Relaxed crystal structures

Sc6ZrN7 (R-3), relaxed in r2SCAN:
{"group": "R-3", "cell": {"a": 8.433, "c": 7.811}, "sites": [["Zr", "3a", 0, 0, 0], ["Sc", "18f", 0.1427, 0.4295, 0.0017], ["N", "3b", 0, 0, 0.5], ["N", "18f", 0.1442, 0.4298, 0.5009]]}

Mg3Zr4N7 (R3), relaxed in r2SCAN:
{"group": "R3", "cell": {"a": 8.445, "c": 7.811}, "sites": [["Zr", "3a", 0, 0, 0], ["Zr", "9b", 0.1413, 0.427, 0.0163], ["Mg", "9b", 0.8565, 0.5685, 0.0114], ["N", "3a", 0, 0, 0.5042], ["N", "9b", 0.1399, 0.4284, 0.5129], ["N", "9b", 0.8513, 0.5683, 0.512]]}

Mg4Zr3N7 (R3), relaxed in r2SCAN:
{"group": "R3", "cell": {"a": 8.384, "c": 7.823}, "sites": [["Mg", "3a", 0, 0, 0], ["Zr", "9b", 0.14, 0.4218, 0.0104], ["Mg", "9b", 0.8551, 0.5678, 0.0125], ["N", "3a", 0, 0, 0.4981], ["N", "9b", 0.1334, 0.4256, 0.5085], ["N", "9b", 0.8535, 0.5732, 0.5149]]}

Sc6ZrN7 (I4/mmm), relaxed in r2SCAN:
{"group": "I4/mmm", "cell": {"a": 3.191, "c": 31.532}, "sites": [["Zr", "2a", 0, 0, 0], ["Sc", "4e", 0, 0, 0.144], ["Sc", "4e", 0, 0, 0.2854], ["Sc", "4e", 0, 0, 0.4265], ["N", "2b", 0, 0, 0.5], ["N", "4e", 0, 0, 0.0713], ["N", "4e", 0, 0, 0.2143], ["N", "4e", 0, 0, 0.357]]}

Sc6ZrN7 (R-3m), relaxed in r2SCAN:
{"group": "R-3m", "cell": {"a": 3.189, "c": 54.698}, "sites": [["Zr", "3a", 0, 0, 0], ["Sc", "6c", 0, 0, 0.1431], ["Sc", "6c", 0, 0, 0.2845], ["Sc", "6c", 0, 0, 0.4292], ["N", "3b", 0, 0, 0.5], ["N", "6c", 0, 0, 0.0715], ["N", "6c", 0, 0, 0.2142], ["N", "6c", 0, 0, 0.3572]]}

Sc6ZrN7 (C2/m), relaxed in r2SCAN:
{"group": "C2/m", "cell": {"a": 10.083, "b": 4.507, "c": 7.127, "beta": 98.12}, "sites": [["Zr", "2a", 0, 0, 0], ["Sc", "4i", 0.1437, 0, 0.4303], ["Sc", "4i", 0.2857, 0, 0.8549], ["Sc", "4i", 0.4279, 0, 0.2892], ["N", "2b", 0, 0.5, 0], ["N", "4i", 0.071, 0, 0.716], ["N", "4i", 0.2128, 0, 0.1423], ["N", "4i", 0.3571, 0, 0.571]]}
